Relaxed point defects in GdAlO3 (R-3c)

Each is one defect in a periodic cell, named by the atoms that it adds and removes. Nearby atoms may have rearranged, and its site needn't be the most stable one. Unless it was free, the lattice is the bulk crystal's, which may come from another functional.

One interstitial H atom (Al12Gd12HO36, net moment 1 μB), relaxed in r2SCAN with the lattice free:
61
Lattice="-2.6453 -1.5068 8.5765 -5.2676 -3.0373 -8.5736 -2.6094 -10.6574 8.5681" pbc="T T T"
O -6.382 -7.178 -3.255
O -3.735 -2.612 -3.199
O -5.486 -4.678 -3.021
Gd -5.246 -6.018 -1.073
O -6.758 -8.511 -0.957
O -4.152 -3.928 -0.909
Al -2.604 -4.54 0.022
O -6.368 -5.151 0.913
O -6.374 -10.229 1.027
Gd -7.766 -7.597 0.968
O -3.73 -5.658 1.081
Gd -5.261 -3.051 1.089
O -1.104 -1.109 1.099
O -8.174 -12.258 1.168
O -5.433 -7.717 1.227
O -2.932 -3.135 1.243
Al -7.889 -10.627 2.128
Al -5.27 -6.063 2.153
H -1.209 -3.219 2.482
Gd -7.971 -13.679 3.149
O -7.554 -9.065 3.144
O -5.036 -4.434 3.059
Gd -5.249 -9.049 3.248
O -6.827 -6.493 3.177
Gd -2.71 -4.549 3.21
O -6.819 -11.639 3.312
O -4.182 -6.923 3.416
O -1.596 -2.254 3.497
Al -5.268 -12.161 4.253
Al -7.874 -7.581 4.313
Al -2.632 -7.599 4.26
O -9.004 -12.822 5.132
O -6.342 -8.131 5.24
O -3.749 -3.603 5.211
Gd -7.909 -10.686 5.272
O -3.745 -8.711 5.333
O -5.552 -10.722 5.447
Gd -5.226 -6.085 5.4
O -2.845 -6.194 5.519
Gd -2.619 -1.517 5.452
Al -7.884 -13.686 6.405
Al -5.261 -9.117 6.411
Al -2.613 -4.547 6.406
O -7.68 -12.036 7.279
Gd -5.311 -12.156 7.43
O -4.987 -7.499 7.382
O -2.355 -2.948 7.373
O -9.419 -14.096 7.476
O -6.757 -9.508 7.502
Gd -2.623 -7.549 7.526
O -4.147 -4.957 7.488
O -4.148 -10.108 7.588
Al -7.878 -10.643 8.536
Al -2.619 -10.661 8.564
O -6.346 -11.281 9.396
O -3.694 -6.647 9.48
Gd -5.263 -9.156 9.561
Al -5.3 -12.134 10.682
O -5.107 -10.458 11.536
O -6.827 -12.556 11.735
O -4.148 -7.984 11.788
